Relaxed surfaces of ZnTe (F-43m)

Miller indices refer to the conventional cell with roughly a = 6.2 Å. A slab's termination, or an adsorbate's site, needn't be the most stable one. Unless it was free, the lattice is the bulk crystal's, which may come from another functional.

A (110) slab (7 Te and 7 Zn atoms), relaxed in r2SCAN:
14
Lattice="4.3471 0 0 0 6.1477 0 0 0 27.3013" pbc="T T F"
Te 2.174 1.582 7.018
Zn 0 0.374 7.738
Zn 2.174 2.97 9.255
Te 0 4.512 9.369
Te 2.174 1.47 11.478
Zn 0 6.079 11.518
Zn 2.174 2.994 13.651
Te 0 4.527 13.651
Te 2.174 1.47 15.824
Zn 0 6.079 15.784
Te 0 4.512 17.932
Zn 2.174 2.97 18.047
Zn 0 0.374 19.563
Te 2.174 1.582 20.283

A (100) slab (10 Te and 10 Zn atoms), relaxed in r2SCAN:
20
Lattice="6.1477 0 0 0 6.1477 0 0 0 29.6294" pbc="T T F"
Zn 0 0 8.552
Te 1.724 1.722 8.657
Te 4.424 4.426 8.657
Zn 3.074 0 10.239
Zn 0 3.074 10.234
Te 4.627 1.524 11.778
Te 1.521 4.624 11.778
Zn 0 0 13.315
Zn 3.074 3.074 13.276
Te 1.549 1.537 14.815
Te 4.599 4.611 14.815
Zn 0 3.074 16.315
Zn 3.074 0 16.353
Te 4.627 1.55 17.851
Te 1.521 4.598 17.851
Zn 0 0 19.395
Zn 3.074 3.074 19.391
Te 1.724 1.352 20.972
Te 4.424 4.796 20.972
Zn 0 3.074 21.077

A (110) slab (10 Te and 10 Zn atoms), relaxed in r2SCAN with the first 4 atoms held:
20
Lattice="4.3471 0 0 0 6.1477 0 0 0 33.822" pbc="T T F"
Zn 0 0 15.824
Te 2.174 1.537 15.824
Zn 2.174 3.074 17.998
Te 0 4.611 17.998
Te 2.174 1.653 7.038
Zn 0 0.446 7.761
Zn 2.174 3.043 9.273
Te 0 4.585 9.395
Zn 0 0.001 11.548
Te 2.174 1.54 11.495
Zn 2.174 3.068 13.66
Te 0 4.599 13.684
Te 2.174 1.525 20.138
Zn 0 6.142 20.162
Zn 2.174 3.075 22.274
Te 0 4.614 22.327
Te 2.174 1.511 24.427
Zn 0 6.117 24.549
Zn 2.174 3.52 26.061
Te 0 4.727 26.784
